Relaxed structures from a DFT study of these cases:
- interstitial F in Mo3Si (Pm-3n)
- a neutral Mo vacancy in Mo3Si (Pm-3n)
- F trapped at a vacancy of Mo in Mo3Si (Pm-3n)
- a neutral Si vacancy in Mo3Si (Pm-3n)
- F trapped at a vacancy of Si in Mo3Si (Pm-3n)
- F migration by the interstitial mechanism in Mo3Si (Pm-3n)

They can include metastable forms, forms that only their symmetry keeps from distorting, and reference structures, such as a clean host or a free molecule. Many lattices were held, and may come from another functional. Learned potentials proposed many of the starting structures, and made any amorphous part.

A perfect crystal (Mo3Si), loosely relaxed in r2SCAN+rVV10 with the lattice free:
{"group": "Pm-3n", "cell": {"a": 4.882}, "sites": [["Mo", "6c", 0, 0.5, 0.25], ["Si", "2a", 0, 0, 0]]}

A supercell (1 F, 96 Mo and 32 Si atoms), relaxed in r2SCAN:
129
Lattice="9.778 0 9.778 0 9.778 9.778 0 -9.778 9.778" pbc="T T T"
Si 0.001 -0.002 0.003
Mo 1.195 -0.053 2.483
Mo 2.447 -1.232 4.897
Mo 2.448 1.194 4.973
Mo 0.006 2.444 6.112
Mo 1.229 -4.882 7.318
Si 2.447 -2.444 7.328
Mo 1.219 -0.008 7.344
Mo 3.668 -0.006 7.346
Mo 6.108 0 7.333
Mo 1.219 4.897 7.344
Si 2.438 2.445 7.367
Mo 4.892 -2.444 8.547
Mo 0.003 -2.449 8.553
Mo 4.868 2.444 8.556
Mo 0.003 7.338 8.554
Mo 2.546 -6.029 9.598
Si 0.001 -4.887 9.78
Mo 2.448 -3.655 9.753
Mo 2.44 -1.213 9.785
Mo 7.33 -1.223 9.775
Si 4.875 -0.006 9.78
Mo 2.437 1.217 9.78
Mo 7.285 1.212 9.779
Mo 2.437 3.672 9.779
Si 4.875 4.895 9.78
Mo 2.44 6.102 9.785
Mo 4.885 -2.45 10.993
Mo 0 2.444 11.003
Mo 4.872 2.444 10.997
F 1.772 -7.321 11.061
Mo 3.654 -4.895 12.215
Mo 6.11 -4.893 12.225
Si 7.326 -2.453 12.221
Si 2.446 -2.448 12.216
Mo 1.216 -0.003 12.221
Mo 3.655 -0.005 12.221
Mo 6.098 -0.012 12.221
Mo 8.534 -0.017 12.229
Si 2.433 2.444 12.217
Mo 1.216 4.892 12.221
Mo 3.655 4.893 12.221
Mo 6.098 4.901 12.221
Si 2.446 7.337 12.216
Mo 1.195 -4.833 12.262
Si 7.237 2.444 12.265
Si 2.641 -7.34 12.593
Mo 4.888 -2.453 13.441
Mo -0.001 -2.441 13.444
Mo 9.776 -2.449 13.443
Mo 4.862 2.444 13.444
Mo 4.888 7.342 13.441
Mo 4.971 -7.333 13.466
Mo 9.747 2.444 13.453
Si 4.894 -0.005 14.648
Si 4.894 4.894 14.647
Mo 2.444 6.111 14.65
Si 4.891 -9.775 14.669
Mo 2.448 -6.085 14.748
Mo 7.344 -6.111 14.675
Si 4.891 -4.893 14.669
Mo 2.447 -3.657 14.674
Mo 7.334 -3.671 14.669
Mo 2.444 -1.222 14.651
Mo 7.331 -1.227 14.668
Si 0.003 0 14.666
Si 9.774 -0.001 14.682
Mo 2.443 1.217 14.663
Mo 7.331 1.217 14.669
Mo 2.443 3.671 14.662
Mo 7.33 3.672 14.67
Si 0.002 4.889 14.665
Si 9.774 4.889 14.682
Mo 7.332 6.115 14.667
Mo 4.898 -7.334 15.908
Mo 4.892 -2.45 15.883
Mo 9.774 -2.447 15.886
Mo 0.005 2.445 15.892
Mo 4.894 2.445 15.882
Mo 4.892 7.338 15.882
Si 7.338 -7.334 17.129
Mo 3.668 -4.884 17.123
Mo 6.108 -4.889 17.111
Mo 8.556 -4.887 17.114
Si 2.446 -2.446 17.106
Si 7.336 -2.449 17.111
Mo 1.229 -0.007 17.098
Mo 3.686 -0.012 17.066
Mo 6.119 -0.008 17.103
Mo 8.559 -0.005 17.112
Si 2.453 2.444 17.076
Si 7.35 2.444 17.103
Mo 3.687 4.902 17.062
Mo 6.12 4.897 17.103
Mo 8.559 4.894 17.112
Si 7.337 7.337 17.111
Mo 9.763 -7.333 18.335
Mo 4.892 -2.445 18.326
Mo 4.935 2.445 18.306
Mo 9.775 2.444 18.336
Mo 2.54 1.142 19.384
Mo 2.447 -1.234 19.531
Si 4.916 -0.002 19.547
Si 4.917 4.892 19.546
Mo 7.285 -6.101 19.558
Mo 7.33 -3.666 19.553
Mo 7.334 -1.221 19.552
Si 9.777 -0.001 19.559
Mo 7.345 1.219 19.55
Mo 7.345 3.669 19.55
Si 9.777 4.89 19.559
Mo 7.334 6.11 19.552
Mo 9.454 -7.335 20.789
Mo 4.885 -2.439 20.771
Mo 9.773 -2.442 20.776
Mo 4.914 2.445 20.762
Mo 9.773 7.332 20.776
Mo 8.534 -4.873 22.006
Si 7.327 -2.436 21.999
Mo 3.654 0.006 21.993
Mo 6.11 0.004 22.002
Mo 8.551 -0.001 22.001
Si 7.345 2.444 21.986
Mo 8.551 4.889 22
Mo 9.774 2.444 23.224
Mo 7.334 -1.218 24.447
Mo 7.345 1.221 24.453
Mo 9.774 -2.442 25.664
Mo 8.556 -0.002 26.892

A supercell (1 F, 96 Mo and 32 Si atoms), relaxed in r2SCAN:
129
Lattice="9.778 0 9.778 0 9.778 9.778 0 -9.778 9.778" pbc="T T T"
Mo 1.232 -0.117 2.21
F 0.773 0.784 4.105
Mo 2.5 -1.244 4.915
Mo 2.679 1.235 5.001
Mo 0.009 -2.515 6.128
Mo 1.229 -4.894 7.337
Si 2.446 -2.443 7.347
Mo 1.239 -0.003 7.335
Mo 6.121 0.002 7.342
Mo 1.231 4.893 7.331
Mo 3.69 0.003 7.36
Si 2.449 2.452 7.359
Mo -0.001 7.322 8.546
Mo 0.009 -7.334 8.563
Mo 0.001 -2.444 8.568
Mo 4.892 -2.445 8.555
Mo 4.899 2.451 8.56
Mo 2.444 -6.117 9.778
Si 0.001 -4.888 9.783
Si 4.886 -4.892 9.78
Mo 2.446 -3.668 9.78
Mo 2.448 -1.225 9.786
Mo 7.332 -1.223 9.772
Si 0.013 0.01 9.788
Si 4.895 -0.001 9.788
Mo 2.45 1.224 9.781
Mo 7.334 1.231 9.774
Mo 2.448 3.665 9.778
Si -0.001 4.878 9.772
Mo 2.449 6.105 9.765
Mo 0 -7.323 11.016
Mo 4.889 -2.45 10.998
Mo 0.001 2.445 11.002
Mo 4.888 2.447 11.001
Mo 0.002 7.307 10.977
Si 2.459 -7.318 12.206
Mo 1.21 -4.864 12.218
Mo 3.661 -4.889 12.221
Mo 6.11 -4.89 12.219
Si 7.334 -2.46 12.22
Si 2.44 -2.441 12.222
Mo 1.223 0.006 12.223
Mo 3.664 0.001 12.222
Mo 6.113 0 12.218
Mo 8.534 -0.028 12.163
Si 2.443 2.443 12.222
Si 7.305 2.45 12.213
Mo 1.223 4.885 12.217
Mo 3.664 4.889 12.216
Mo 6.106 4.9 12.215
Si 2.453 7.306 12.215
Mo 4.885 -2.449 13.437
Mo 9.774 -2.448 13.427
Mo 0.006 2.445 13.443
Mo 4.884 2.451 13.444
Mo 9.66 2.688 13.432
Mo 4.893 7.334 13.436
Mo 4.912 -7.329 13.456
Mo 2.454 -6.128 14.665
Mo 7.354 -6.108 14.67
Si 4.887 -4.892 14.664
Mo 2.441 -3.674 14.657
Mo 7.333 -3.679 14.664
Mo 2.451 -1.225 14.661
Mo 7.268 -1.237 14.658
Si 0.009 0.01 14.658
Si 4.88 0.014 14.657
Mo 2.444 1.224 14.661
Mo 7.332 1.241 14.672
Mo 2.447 3.664 14.665
Mo 7.308 3.692 14.663
Si 0.009 4.878 14.653
Si 4.877 4.895 14.667
Mo 2.446 6.112 14.667
Mo 7.321 6.122 14.665
Si 9.548 -0.24 14.908
Mo 4.947 -7.318 15.909
Mo 4.887 -2.449 15.884
Mo 0.005 2.45 15.894
Mo 4.88 2.448 15.893
Mo 9.752 2.501 15.91
Mo 4.894 7.332 15.888
Si 7.356 -7.334 17.12
Mo 3.676 -4.89 17.107
Mo 6.124 -4.883 17.113
Mo 8.559 -4.893 17.117
Si 2.446 -2.453 17.088
Si 7.335 -2.443 17.11
Mo 1.227 -0.002 17.098
Mo 3.669 -0.003 17.091
Mo 6.098 0.002 17.111
Si 2.444 2.44 17.108
Si 7.319 2.447 17.11
Mo 3.666 4.89 17.115
Mo 6.111 4.893 17.113
Mo 8.553 4.894 17.114
Si 7.332 7.334 17.111
Mo 8.539 0.01 17.178
Mo 4.895 -2.448 18.323
Mo 4.888 2.448 18.335
Mo 9.776 2.448 18.332
Mo 7.33 -3.654 19.549
Mo 2.458 -1.245 19.496
Mo 2.448 1.21 19.533
Mo 7.337 -6.101 19.555
Si 4.89 -4.888 19.553
Mo 7.328 -1.216 19.558
Si 4.884 0.002 19.554
Mo 7.328 1.229 19.56
Mo 7.33 3.668 19.556
Mo 7.331 6.11 19.552
Mo 4.887 -2.44 20.767
Mo 9.775 -2.424 20.775
Mo 4.888 2.445 20.783
Mo 8.532 -4.829 21.986
Si 7.322 -2.421 21.997
Mo 3.65 0.002 21.986
Mo 6.103 0.01 22.003
Mo 8.551 0.004 21.994
Si 7.337 2.444 22.003
Mo 8.553 4.88 21.997
Mo 9.774 -2.434 23.217
Mo 7.345 -1.217 24.447
Si 4.935 -0.019 24.449
Mo 7.342 1.227 24.446
Si 9.772 -4.837 24.465
Mo 9.777 -2.432 25.663
Mo 8.559 -0.002 26.879
Si 9.761 -0.005 29.283

A supercell (95 Mo and 32 Si atoms), relaxed in r2SCAN:
127
Lattice="9.778 0 9.778 0 9.778 9.778 0 -9.778 9.778" pbc="T T T"
Si 0.044 0 4.848
Si 0 -4.89 4.888
Mo 2.45 -1.219 4.896
Mo 2.451 1.22 4.896
Mo 0.002 -2.445 6.117
Mo 0.003 2.446 6.118
Mo 1.221 -4.889 7.334
Si 2.441 -2.443 7.335
Mo 1.226 0 7.338
Mo 3.668 0 7.349
Mo 6.116 0 7.33
Si 2.441 2.444 7.335
Mo 1.221 4.889 7.333
Mo 0.003 -7.332 8.55
Mo 0.003 7.333 8.55
Mo 4.888 -2.44 8.557
Mo 4.888 2.441 8.557
Mo 2.439 -6.103 9.776
Si 0 -4.887 9.779
Si 4.887 -4.888 9.778
Mo 2.444 -3.666 9.78
Mo 2.449 -1.219 9.783
Mo 7.356 -1.224 9.773
Si 4.914 0 9.796
Mo 2.449 1.22 9.783
Mo 7.356 1.224 9.773
Mo 2.445 3.667 9.78
Si 0 4.887 9.779
Si 4.887 4.889 9.778
Mo 2.439 6.103 9.776
Mo 4.898 -2.439 11.002
Mo 4.898 2.44 11.002
Si 2.397 -7.378 12.223
Mo 1.217 -4.883 12.223
Mo 3.662 -4.894 12.223
Mo 6.107 -4.885 12.223
Si 2.445 -2.438 12.222
Si 7.349 -2.426 12.223
Mo 1.221 0 12.223
Mo 3.698 0 12.223
Mo 6.23 0 12.223
Mo 8.742 0 12.223
Si 2.445 2.438 12.223
Si 7.349 2.426 12.222
Mo 1.217 4.884 12.223
Mo 3.661 4.895 12.223
Mo 6.107 4.886 12.223
Si 2.398 7.379 12.223
Mo 4.863 -7.329 13.447
Mo 4.898 -2.439 13.443
Mo 9.769 -2.45 13.442
Mo 4.898 2.44 13.443
Mo 9.769 2.45 13.442
Mo 4.863 7.33 13.447
Si 4.869 -9.778 14.645
Si 4.913 0 14.649
Mo 2.439 -6.103 14.669
Mo 7.332 -6.109 14.664
Si 0 -4.887 14.666
Si 4.887 -4.889 14.667
Mo 2.444 -3.666 14.665
Mo 7.333 -3.671 14.668
Mo 2.449 -1.219 14.662
Mo 7.356 -1.224 14.672
Mo 2.449 1.22 14.662
Mo 7.356 1.224 14.672
Mo 2.444 3.666 14.665
Mo 7.333 3.671 14.668
Si 4.887 4.889 14.667
Mo 2.439 6.103 14.669
Mo 7.332 6.109 14.664
Mo 4.887 -7.334 15.89
Mo 4.888 -2.44 15.888
Mo 4.888 2.441 15.888
Mo 4.887 7.334 15.89
Si 7.333 -7.332 17.11
Mo 3.665 -4.889 17.111
Mo 6.111 -4.889 17.112
Mo 8.552 -4.889 17.112
Si 2.441 -2.443 17.11
Si 7.333 -2.445 17.113
Mo 1.226 0 17.107
Mo 3.668 0 17.097
Mo 6.116 0 17.115
Mo 8.554 0 17.109
Si 2.441 2.444 17.11
Si 7.332 2.446 17.113
Mo 3.665 4.889 17.112
Mo 6.111 4.889 17.112
Mo 8.552 4.889 17.111
Si 7.332 7.333 17.11
Mo 4.887 -2.444 18.333
Mo 9.776 -2.441 18.337
Mo 4.887 2.445 18.333
Mo 9.775 2.441 18.337
Mo 2.451 -1.219 19.549
Mo 2.451 1.22 19.549
Mo 7.333 -6.107 19.555
Mo 7.333 -3.668 19.559
Mo 7.32 -1.22 19.561
Si 0.043 0 19.597
Si 4.87 0 19.578
Si 9.773 0 19.564
Mo 7.32 1.22 19.561
Mo 7.332 3.669 19.559
Mo 7.333 6.107 19.555
Mo 9.769 -7.328 20.781
Mo 4.863 -2.448 20.776
Mo 9.771 -2.439 20.781
Mo 4.863 2.449 20.776
Mo 9.772 2.44 20.781
Mo 9.769 7.328 20.781
Mo 8.549 -4.874 22.001
Si 7.306 -2.426 22.001
Mo 3.471 0 22.001
Mo 5.992 0 22
Mo 8.518 0 22.001
Si 7.306 2.427 22.001
Mo 8.549 4.875 22.001
Mo 9.772 -2.439 23.221
Mo 9.772 2.44 23.22
Mo 7.32 -1.22 24.44
Si 9.773 0 24.437
Mo 7.32 1.22 24.44
Mo 9.775 -2.44 25.664
Mo 9.775 2.441 25.664
Mo 8.554 0 26.892

A supercell (1 F, 95 Mo and 32 Si atoms), relaxed in r2SCAN:
128
Lattice="9.778 0 9.778 0 9.778 9.778 0 -9.778 9.778" pbc="T T T"
Si 0.056 0 0.062
F 1.634 0.001 3.239
Mo 2.455 -1.246 4.924
Mo 2.455 1.246 4.924
Mo 1.224 -4.883 7.33
Si 2.443 -2.443 7.328
Mo 3.665 0 7.329
Mo 6.113 0 7.327
Si 2.443 2.443 7.328
Mo 1.223 4.883 7.33
Mo 1.221 0 7.353
Mo 0.005 -7.334 8.559
Mo 4.894 -2.437 8.553
Mo 4.894 2.437 8.553
Mo 0.006 7.335 8.559
Mo 2.446 -6.096 9.764
Si 0.005 -4.885 9.778
Mo 2.45 -3.658 9.777
Mo 2.454 -1.219 9.774
Mo 7.367 -1.221 9.78
Si 0 0 9.796
Si 4.923 0 9.792
Mo 2.454 1.219 9.774
Mo 7.367 1.221 9.781
Mo 2.45 3.659 9.777
Si 0.005 4.885 9.778
Mo 2.446 6.096 9.764
Mo 0.008 -7.315 11.016
Mo 4.904 -2.436 11
Mo 4.904 2.437 11
Mo 0.008 7.315 11.016
Si 2.439 -7.279 12.177
Mo 1.218 -4.859 12.221
Mo 3.67 -4.879 12.217
Mo 6.114 -4.88 12.223
Si 2.45 -2.429 12.222
Si 7.349 -2.421 12.224
Mo 1.235 0 12.222
Mo 3.705 0 12.217
Mo 6.237 0 12.23
Si 2.45 2.429 12.222
Si 7.349 2.421 12.224
Mo 1.218 4.859 12.221
Mo 3.67 4.879 12.217
Mo 6.114 4.88 12.223
Si 2.439 7.279 12.177
Mo 8.755 0 12.255
Mo 4.876 -7.324 13.438
Mo 4.898 -2.439 13.442
Mo 4.898 2.439 13.442
Mo 4.876 7.324 13.438
Mo 9.743 -2.496 13.453
Mo 9.743 2.496 13.453
Si 4.894 0 14.65
Mo 2.439 -6.106 14.662
Mo 7.335 -6.113 14.666
Si 0.001 -4.874 14.668
Si 4.886 -4.892 14.663
Mo 2.446 -3.662 14.664
Mo 7.327 -3.676 14.672
Mo 2.447 -1.22 14.663
Mo 7.315 -1.234 14.682
Mo 2.448 1.22 14.663
Mo 7.315 1.234 14.682
Mo 2.445 3.663 14.664
Mo 7.327 3.676 14.672
Si 0.001 4.875 14.669
Si 4.886 4.892 14.663
Mo 2.439 6.106 14.662
Mo 7.335 6.113 14.666
Si 9.651 0 14.772
Mo 4.887 -7.339 15.886
Mo 4.883 -2.445 15.887
Mo 9.766 -2.448 15.896
Mo 4.883 2.446 15.887
Mo 9.766 2.448 15.896
Mo 4.887 7.34 15.886
Si 7.336 -7.336 17.116
Mo 3.666 -4.893 17.106
Mo 6.112 -4.894 17.11
Mo 8.553 -4.891 17.113
Si 2.438 -2.445 17.108
Si 7.328 -2.448 17.118
Mo 1.223 0 17.112
Mo 3.661 0 17.094
Mo 6.106 0 17.117
Mo 8.539 0 17.144
Si 2.438 2.445 17.108
Si 7.327 2.449 17.118
Mo 3.666 4.893 17.106
Mo 6.112 4.894 17.11
Mo 8.553 4.891 17.113
Si 7.336 7.336 17.116
Mo 4.889 -2.449 18.328
Mo 9.776 -2.441 18.337
Mo 4.889 2.449 18.329
Mo 9.776 2.441 18.337
Mo 2.462 -1.225 19.534
Mo 2.462 1.225 19.534
Mo 7.34 -6.109 19.559
Si 4.894 -4.897 19.551
Mo 7.337 -3.67 19.558
Mo 7.322 -1.223 19.567
Si 4.884 0 19.563
Mo 7.322 1.223 19.567
Mo 7.337 3.67 19.558
Si 4.894 4.897 19.551
Mo 7.34 6.11 19.559
Mo 4.882 -2.453 20.768
Mo 9.776 -2.434 20.78
Mo 9.776 2.434 20.78
Mo 4.882 2.454 20.768
Mo 3.556 0 21.896
Mo 8.553 -4.87 22
Si 7.316 -2.432 22.005
Mo 6.048 0 21.992
Mo 8.537 0 22.002
Si 7.316 2.432 22.005
Mo 8.553 4.87 22
Mo 9.773 -2.434 23.223
Mo 9.773 2.434 23.223
Mo 7.322 -1.219 24.445
Si 4.87 0 24.408
Si 9.775 0 24.441
Mo 7.322 1.219 24.445
Mo 9.776 -2.439 25.669
Mo 9.776 2.44 25.669
Mo 8.555 0 26.901

A supercell (1 F, 95 Mo and 32 Si atoms), relaxed in r2SCAN:
128
Lattice="9.778 0 9.778 0 9.778 9.778 0 -9.778 9.778" pbc="T T T"
F 1.219 0 2.456
Mo 2.462 -1.223 4.95
Si 0.02 0.001 4.915
Si 4.859 0 4.863
Mo 2.463 1.224 4.951
Mo 0.006 -2.446 6.121
Mo 0.006 2.447 6.121
Mo 1.223 -4.889 7.337
Si 2.444 -2.445 7.347
Mo 6.119 0 7.337
Si 2.444 2.446 7.348
Mo 1.223 4.889 7.337
Mo 1.232 0 7.37
Mo 3.673 0 7.371
Mo 0.006 -7.331 8.553
Mo 4.891 -2.441 8.564
Mo 4.891 2.442 8.564
Mo 0.006 7.331 8.553
Mo 2.438 -6.102 9.778
Si 0 -4.878 9.781
Si 4.887 -4.893 9.782
Mo 2.447 -3.665 9.786
Mo 2.453 -1.219 9.793
Mo 7.359 -1.228 9.782
Si 4.92 0 9.803
Mo 2.453 1.219 9.793
Mo 7.359 1.228 9.782
Mo 2.447 3.665 9.786
Si 0 4.879 9.781
Si 4.887 4.893 9.781
Mo 2.439 6.102 9.778
Mo 4.906 -2.442 11.008
Mo 4.906 2.443 11.008
Si 2.425 -7.317 12.227
Mo 1.215 -4.855 12.226
Mo 3.664 -4.892 12.226
Mo 6.109 -4.888 12.226
Si 2.452 -2.429 12.226
Si 7.362 -2.418 12.226
Mo 1.223 0 12.226
Mo 3.713 0 12.226
Mo 6.231 0 12.226
Mo 8.808 0 12.225
Si 2.452 2.429 12.226
Si 7.362 2.418 12.226
Mo 1.215 4.856 12.226
Mo 3.664 4.892 12.226
Mo 6.109 4.888 12.226
Si 2.424 7.318 12.226
Mo 9.76 -2.503 13.449
Mo 4.906 -2.442 13.445
Mo 4.906 2.443 13.445
Mo 9.76 2.504 13.449
Mo 4.864 -7.335 13.456
Mo 4.864 7.336 13.455
Si 4.92 0 14.649
Mo 2.438 -6.102 14.675
Mo 7.333 -6.112 14.669
Si 0 -4.878 14.672
Si 4.887 -4.893 14.671
Mo 2.447 -3.665 14.667
Mo 7.331 -3.676 14.672
Mo 2.453 -1.219 14.66
Mo 7.359 -1.228 14.67
Mo 2.453 1.22 14.66
Mo 7.359 1.228 14.671
Mo 2.447 3.665 14.667
Mo 7.33 3.677 14.672
Si 0 4.879 14.672
Si 4.887 4.894 14.671
Mo 2.438 6.103 14.675
Mo 7.333 6.112 14.669
Mo 4.892 -7.334 15.899
Mo 4.891 -2.441 15.888
Mo 4.891 2.442 15.888
Mo 4.892 7.335 15.899
Si 7.336 -7.332 17.118
Mo 3.667 -4.889 17.115
Mo 6.113 -4.889 17.115
Mo 8.554 -4.889 17.115
Si 2.444 -2.445 17.105
Si 7.336 -2.446 17.112
Mo 1.232 0 17.084
Mo 3.673 0 17.082
Mo 6.118 0 17.116
Mo 8.555 0 17.115
Si 2.444 2.445 17.105
Si 7.336 2.446 17.112
Mo 3.667 4.889 17.115
Mo 6.113 4.889 17.115
Mo 8.554 4.889 17.115
Si 7.336 7.332 17.118
Mo 4.892 -2.444 18.331
Mo 9.776 -2.439 18.342
Mo 4.892 2.444 18.331
Mo 9.776 2.44 18.342
Mo 2.462 -1.224 19.503
Si 0.021 0 19.541
Mo 2.462 1.224 19.503
Mo 7.33 -6.101 19.559
Mo 7.333 -3.666 19.562
Mo 7.315 -1.218 19.561
Si 4.859 0 19.59
Si 9.77 0 19.576
Mo 7.315 1.219 19.561
Mo 7.333 3.666 19.562
Mo 7.33 6.102 19.559
Mo 9.761 -7.275 20.781
Mo 4.864 -2.442 20.775
Mo 9.77 -2.432 20.784
Mo 4.864 2.443 20.775
Mo 9.77 2.432 20.784
Mo 9.761 7.275 20.781
Mo 8.547 -4.854 22.004
Si 7.303 -2.422 22.004
Mo 3.404 0 22.005
Mo 5.996 0 22.004
Mo 8.507 0 22.004
Si 7.303 2.423 22.004
Mo 8.547 4.855 22.004
Mo 9.77 -2.432 23.224
Mo 9.77 2.433 23.224
Mo 7.315 -1.218 24.448
Si 9.77 0 24.432
Mo 7.315 1.219 24.448
Mo 9.776 -2.439 25.667
Mo 9.776 2.44 25.667
Mo 8.556 0 26.894

A supercell (96 Mo and 31 Si atoms), relaxed in r2SCAN:
127
Lattice="9.778 0 9.778 0 9.778 9.778 0 -9.778 9.778" pbc="T T T"
Mo 1.211 0 2.417
Mo 2.443 -1.221 4.888
Si 4.888 0 4.889
Mo 2.443 1.222 4.888
Mo 1.224 -4.889 7.333
Si 2.443 -2.444 7.333
Mo 1.223 0 7.331
Mo 3.669 0 7.337
Mo 6.122 0 7.333
Si 2.443 2.445 7.333
Mo 1.224 4.89 7.333
Mo 4.887 -2.443 8.556
Mo 4.887 2.444 8.556
Mo 2.442 -6.12 9.778
Si 4.888 -4.889 9.778
Mo 2.441 -3.674 9.778
Mo 2.444 -1.223 9.778
Mo 7.361 -1.21 9.778
Si 4.912 0 9.778
Mo 2.444 1.223 9.778
Mo 7.361 1.21 9.778
Mo 2.441 3.674 9.778
Si 4.888 4.889 9.778
Mo 2.441 6.121 9.778
Mo 4.887 -2.444 11
Mo 4.887 2.444 11
Si 2.441 -7.336 12.221
Mo 1.224 -4.889 12.222
Mo 3.664 -4.889 12.222
Mo 6.112 -4.889 12.222
Si 2.443 -2.444 12.223
Si 7.334 -2.441 12.221
Mo 1.224 0 12.224
Mo 3.669 0 12.219
Mo 6.122 0 12.223
Mo 8.564 0 12.194
Si 2.443 2.445 12.223
Si 7.334 2.442 12.221
Mo 1.224 4.89 12.222
Mo 3.664 4.889 12.222
Mo 6.112 4.89 12.222
Si 2.441 7.337 12.221
Mo 4.888 -7.334 13.445
Mo 4.887 -2.444 13.445
Mo 9.777 -2.444 13.433
Mo 4.888 2.445 13.445
Mo 9.777 2.444 13.433
Mo 4.888 7.334 13.445
Si 9.777 0 14.643
Mo 2.442 -6.109 14.667
Mo 7.333 -6.109 14.667
Si 4.888 -4.889 14.667
Si 9.777 -4.889 14.667
Mo 2.442 -3.668 14.667
Mo 7.333 -3.668 14.667
Mo 2.443 -1.221 14.668
Mo 7.332 -1.221 14.666
Si 4.888 0 14.667
Mo 2.443 1.222 14.668
Mo 7.332 1.222 14.666
Mo 2.442 3.669 14.667
Mo 7.333 3.669 14.667
Si 4.888 4.889 14.667
Si 9.777 4.889 14.667
Mo 2.442 6.11 14.667
Mo 7.333 6.11 14.667
Mo 4.887 -7.334 15.889
Mo 4.888 -2.444 15.889
Mo 9.777 -2.442 15.884
Mo 4.888 2.445 15.889
Mo 9.776 2.442 15.884
Mo 4.887 7.334 15.889
Si 7.334 -7.336 17.113
Mo 3.663 -4.889 17.112
Mo 6.112 -4.888 17.112
Mo 8.551 -4.889 17.111
Si 2.442 -2.441 17.113
Si 7.332 -2.444 17.111
Mo 1.212 0 17.139
Mo 3.654 0 17.111
Mo 6.106 0 17.115
Mo 8.552 0 17.109
Si 2.442 2.442 17.113
Si 7.332 2.445 17.111
Mo 3.664 4.889 17.112
Mo 6.112 4.889 17.112
Mo 8.552 4.89 17.111
Si 7.333 7.337 17.113
Mo 9.777 -7.359 18.345
Mo 4.888 -2.444 18.334
Mo 9.777 -2.445 18.333
Mo 4.888 2.444 18.334
Mo 9.777 2.445 18.333
Mo 9.776 7.36 18.345
Mo 7.334 -6.12 19.556
Si 9.777 -4.91 19.556
Mo 7.335 -3.674 19.556
Mo 2.415 -1.209 19.556
Mo 7.331 -1.222 19.556
Si 4.864 0.001 19.556
Si 9.777 0 19.556
Mo 2.414 1.21 19.556
Mo 7.331 1.223 19.556
Mo 7.335 3.674 19.556
Si 9.777 4.91 19.556
Mo 7.334 6.121 19.556
Mo 9.777 -7.359 20.767
Mo 4.888 -2.444 20.777
Mo 9.777 -2.445 20.779
Mo 4.888 2.444 20.778
Mo 9.777 2.445 20.779
Mo 9.777 7.36 20.767
Mo 8.551 -4.889 22
Si 7.332 -2.444 22.001
Mo 3.654 0 22.001
Mo 6.106 0 21.997
Mo 8.552 0 22.002
Si 7.332 2.444 22.001
Mo 8.551 4.89 22
Mo 9.777 -2.442 23.228
Mo 9.777 2.442 23.228
Mo 7.332 -1.221 24.446
Mo 7.332 1.222 24.446
Si 9.777 0 24.468
Mo 9.777 -2.444 25.679
Mo 9.777 2.444 25.679
Mo 8.564 0 26.917
